Relaxed structures: R-3m NaLuS2(10-14) on I-42d CuAlS2(110)

4 cells of NaLuS2(10-14) on 3 of CuAlS2(110), with [1-210] along [1-10]; the film is strained by −1.0% and −3.5% in the plane and +1.1% along its normal. The learned potential PET-MAD placed the film on the substrate, for up to three pairs of terminations. DFT then relaxed up to 6 Å on each side of the interface, with the rest of the substrate held and the rest of the film rigid, and the same atoms of each slab alone.

The interface (30 Al, 30 Cu, 28 Lu, 28 Na and 116 S atoms), relaxed in r2SCAN+rVV10:
232
Lattice="4.3384 6.0726 0 -14.9192 6.0726 0 0 0 50.4" pbc="T T F"
S -7.417 5.329 6.942
S -0.998 5.329 6.942
S -9.498 11.401 6.942
S -3.199 2.352 7.315
S -11.699 8.424 7.315
S -5.279 8.424 7.315
Al -7.75 3.421 7.864
Al -1.33 3.421 7.864
Cu -12.054 6.247 7.853
Cu -5.635 6.247 7.853
Cu 0.784 6.247 7.853
Al -9.831 9.493 7.864
Cu -8.305 5.835 8.963
Cu -1.885 5.835 8.963
Cu -10.386 11.908 8.963
S 0.036 2.184 9.123
Al -4.29 3.019 9.145
Al 2.129 3.019 9.145
S -8.464 8.257 9.123
S -2.045 8.257 9.123
Al -6.371 9.092 9.145
S -10.584 5.283 9.215
S -4.165 5.283 9.215
S 2.254 5.283 9.215
S -3.208 2.269 11.01
Cu -1.04 3.022 10.97
S -7.402 5.323 11.039
S -0.983 5.323 11.039
Al -11.686 6.083 11.011
Al -5.267 6.083 11.011
Al 1.153 6.083 11.011
S -11.708 8.342 11.01
S -5.289 8.342 11.01
Cu -9.54 9.095 10.97
Cu -3.121 9.095 10.97
S -9.483 11.396 11.039
Al 0 0 12.883
S 0.008 2.257 12.907
Cu -4.25 3.036 12.883
Cu 2.169 3.036 12.883
S -10.633 5.333 12.858
S -4.214 5.333 12.858
S 2.205 5.333 12.858
Al -8.5 6.073 12.883
Al -2.081 6.073 12.883
S -8.492 8.33 12.907
S -2.073 8.33 12.907
Cu -6.331 9.109 12.883
Al -7.46 3.036 14.748
Al -1.04 3.036 14.748
S -7.452 5.293 14.724
S -1.033 5.293 14.724
Cu -11.71 6.073 14.748
Cu -5.29 6.073 14.748
Cu 1.129 6.073 14.748
Al -9.54 9.109 14.748
S -9.533 11.366 14.724
S -3.173 2.297 14.773
S -11.673 8.37 14.773
S -5.254 8.37 14.773
Cu 0 0 16.614
S 0.036 2.297 16.59
Al -4.25 3.036 16.614
Al 2.169 3.036 16.614
S -10.661 5.293 16.639
S -4.242 5.293 16.639
S 2.177 5.294 16.639
Cu -8.5 6.073 16.614
Cu -2.081 6.073 16.614
S -8.464 8.37 16.59
S -2.044 8.37 16.59
Al -6.331 9.109 16.614
S -3.202 2.257 18.455
Cu -7.46 3.036 18.48
Cu -1.04 3.036 18.48
S -7.423 5.333 18.504
S -1.004 5.333 18.504
Al -11.71 6.073 18.48
Al -5.29 6.073 18.48
Al 1.129 6.073 18.48
S -11.702 8.33 18.455
S -5.283 8.33 18.455
Cu -9.54 9.109 18.48
S -9.504 11.406 18.504
Al -0.021 0.032 20.305
S 0.043 2.265 20.28
Cu -4.304 3.077 20.319
Cu 2.16 3.053 20.299
S -10.562 5.252 20.258
S 2.227 5.312 20.254
S -8.426 8.297 20.329
S -4.255 5.379 20.375
Al -8.444 6.031 20.424
Al -2.086 6.075 20.37
S -2.137 8.358 20.439
Cu -6.234 9.017 20.509
Cu -11.825 6.146 21.861
Al -9.651 9.19 21.986
S -3.058 2.215 22.058
Al -0.956 3.005 22.143
S -0.93 5.252 22.134
S -9.582 11.415 22.142
Cu 1.211 6.013 22.16
S -11.716 8.387 22.167
S -7.506 5.31 22.43
Cu -5.317 6.061 22.352
Al -3.119 9.096 22.365
S -5.287 8.385 22.581
S 0.133 2.214 23.93
Al -4.006 2.951 23.918
S -10.987 5.566 23.877
S -8.672 8.5 23.879
Al 2.154 3.17 23.998
S -4.014 5.167 24.035
S 2.239 5.326 24.018
S -1.79 8.179 23.977
Al -6.654 9.467 24.11
Cu -1.792 5.805 24.199
Cu -8.847 6.221 24.214
Cu -10.531 12.058 24.215
S -3.082 2.197 25.906
S -0.821 5.179 26.249
S -12.085 8.639 26.25
Lu -11.593 6.016 26.382
Lu -9.456 9.06 26.424
S -6.805 9.444 26.449
Na -0.261 2.438 26.536
Lu -3.381 4.771 26.542
S -9.899 11.684 26.489
Na 1.954 5.519 26.585
S -9.046 6.498 26.628
Na -6.39 6.779 26.56
Lu -1.254 7.719 26.588
Na -8.512 3.883 26.692
S -5.923 4.217 26.839
S -3.793 7.321 26.811
S -11.769 6.142 29.133
S -9.617 9.162 29.121
S -3.224 4.6 29.249
Na -0.511 4.955 29.247
Lu -10.004 11.752 29.218
S -1.044 7.637 29.252
Lu -12.188 8.713 29.336
Na -2.675 1.926 29.407
S 0.13 2.218 29.377
Lu -5.824 4.176 29.392
S 2.296 5.244 29.388
Na -8.994 6.439 29.393
Lu -3.669 7.209 29.396
Na -6.823 9.472 29.375
S -8.437 3.74 29.523
S -6.264 6.781 29.51
S -5.82 4.161 32.027
S -3.651 7.198 32.027
S -12.195 8.716 32.027
S -10.026 11.752 32.027
Lu 0.119 2.221 32.136
Lu -8.425 3.739 32.136
Na -3.068 4.498 32.136
Lu 2.289 5.257 32.136
Na -11.612 6.016 32.136
Lu -6.256 6.775 32.136
Na -0.899 7.534 32.136
Na -9.443 9.052 32.136
S -2.485 1.799 32.246
S -0.316 4.835 32.246
S -8.86 6.353 32.246
S -6.691 9.389 32.246
S 0.12 2.211 34.822
S -8.424 3.729 34.822
S 2.289 5.247 34.822
S -6.255 6.765 34.822
Lu -2.485 1.788 34.931
Na -5.672 4.065 34.931
Lu -0.315 4.825 34.931
Lu -8.86 6.343 34.931
Na -3.503 7.101 34.931
Na -12.047 8.62 34.931
Lu -6.691 9.379 34.931
Na -9.878 11.656 34.931
S -2.92 4.402 35.041
S -11.464 5.92 35.041
S -0.751 7.439 35.041
S -9.295 8.957 35.041
S -2.484 1.778 37.617
S -0.315 4.814 37.617
S -8.859 6.332 37.617
S -6.69 9.369 37.617
Na 0.268 2.114 37.726
Na -8.276 3.632 37.726
Lu -2.919 4.392 37.726
Na 2.437 5.151 37.726
Lu -11.464 5.91 37.726
Na -6.107 6.669 37.726
Lu -0.75 7.428 37.726
Lu -9.294 8.946 37.726
S -5.524 3.97 37.836
S -3.355 7.006 37.836
S -11.899 8.524 37.836
S -9.73 11.56 37.836
S -2.913 4.392 40.421
S -11.457 5.91 40.421
S -0.743 7.428 40.421
S -9.288 8.946 40.421
S 0.41 2.018 40.548
S -8.134 3.537 40.548
Lu -5.504 3.949 40.532
S 2.579 5.055 40.548
S -5.965 6.573 40.548
Lu -3.335 6.985 40.532
Lu -11.879 8.503 40.532
Lu -9.71 11.539 40.532
Na -2.351 1.696 40.552
Na -0.182 4.732 40.552
Na -8.726 6.25 40.552
Na -6.557 9.286 40.552
Lu 0.324 2.079 43.13
Lu -8.22 3.597 43.13
Lu 2.493 5.115 43.13
Lu -6.051 6.633 43.13
S -5.586 4.009 43.215
S -3.417 7.045 43.215
S -11.961 8.563 43.215
S -9.792 11.6 43.215
Na -2.767 4.288 43.342
Na -11.311 5.806 43.342
Na -0.598 7.324 43.342
Na -9.142 8.842 43.342
S -2.175 1.572 43.495
S -0.006 4.608 43.495
S -8.55 6.126 43.495
S -6.381 9.162 43.495

The strained slab of R-3m NaLuS2(10-14) alone (28 Lu, 28 Na and 56 S atoms), relaxed in r2SCAN+rVV10:
112
Lattice="4.3384 6.0726 0 -14.9192 6.0726 0 0 0 30.24" pbc="T T F"
S -2.812 2.02 6.562
S -0.643 5.056 6.561
S -9.187 6.574 6.561
S -7.018 9.61 6.562
Na -0.043 2.335 6.684
Na -8.588 3.853 6.683
Na 2.126 5.371 6.684
Na -6.418 6.889 6.683
S -5.761 4.127 6.828
S -3.592 7.163 6.828
S -12.136 8.681 6.829
S -9.967 11.717 6.828
Lu -3.142 4.548 6.921
Lu -11.686 6.066 6.921
Lu -0.972 7.585 6.92
Lu -9.516 9.102 6.921
Na -2.623 1.885 9.489
Lu -5.845 4.186 9.52
S -3.224 4.607 9.496
Na -0.453 4.921 9.485
S -11.768 6.125 9.496
Na -8.999 6.439 9.488
Lu -3.676 7.223 9.52
S -1.054 7.643 9.495
Lu -12.22 8.74 9.52
S -9.599 9.161 9.496
Na -6.829 9.476 9.49
Lu -10.051 11.777 9.52
S 0.117 2.22 9.634
S -8.427 3.738 9.634
S 2.287 5.256 9.634
S -6.258 6.774 9.634
S -5.828 4.168 12.215
S -3.659 7.204 12.215
S -12.204 8.722 12.215
S -10.034 11.758 12.215
Lu 0.111 2.227 12.324
Lu -8.433 3.745 12.324
Na -3.076 4.504 12.324
Lu 2.28 5.263 12.324
Na -11.621 6.022 12.324
Lu -6.264 6.782 12.324
Na -0.907 7.54 12.324
Na -9.452 9.058 12.324
S -2.493 1.805 12.435
S -0.324 4.841 12.435
S -8.868 6.359 12.435
S -6.699 9.396 12.435
S 0.112 2.217 15.01
S -8.432 3.735 15.01
S 2.281 5.253 15.01
S -6.263 6.771 15.01
Lu -2.493 1.794 15.12
Na -5.68 4.071 15.119
Lu -0.324 4.831 15.12
Lu -8.868 6.349 15.12
Na -3.511 7.108 15.119
Na -12.056 8.626 15.119
Lu -6.699 9.385 15.12
Na -9.886 11.662 15.119
S -2.928 4.409 15.23
S -11.472 5.927 15.23
S -0.759 7.445 15.23
S -9.303 8.963 15.23
S -2.492 1.784 17.805
S -0.323 4.821 17.805
S -8.867 6.339 17.805
S -6.698 9.375 17.805
Na 0.26 2.12 17.915
Na -8.284 3.639 17.915
Lu -2.928 4.398 17.915
Na 2.429 5.157 17.915
Lu -11.472 5.916 17.915
Na -6.115 6.675 17.915
Lu -0.759 7.434 17.915
Lu -9.303 8.953 17.915
S -5.532 3.976 18.025
S -3.363 7.012 18.025
S -11.907 8.53 18.025
S -9.738 11.567 18.025
S -2.921 4.398 20.61
S -11.465 5.916 20.61
S -0.752 7.434 20.61
S -9.296 8.952 20.61
Na -2.359 1.702 20.74
S 0.401 2.025 20.736
S -8.143 3.543 20.736
Lu -5.512 3.955 20.72
Na -0.19 4.738 20.74
S 2.571 5.061 20.736
Na -8.734 6.256 20.74
S -5.974 6.579 20.736
Lu -3.343 6.991 20.72
Lu -11.887 8.509 20.72
Na -6.565 9.292 20.74
Lu -9.718 11.546 20.72
Lu 0.315 2.085 23.318
Lu -8.229 3.603 23.318
Lu 2.485 5.121 23.318
Lu -6.06 6.639 23.318
S -5.595 4.015 23.403
S -3.425 7.051 23.403
S -11.97 8.57 23.403
S -9.8 11.606 23.403
Na -2.775 4.294 23.53
Na -11.319 5.812 23.53
Na -0.606 7.33 23.53
Na -9.15 8.849 23.53
S -2.183 1.578 23.683
S -0.014 4.614 23.683
S -8.559 6.132 23.683
S -6.389 9.169 23.683
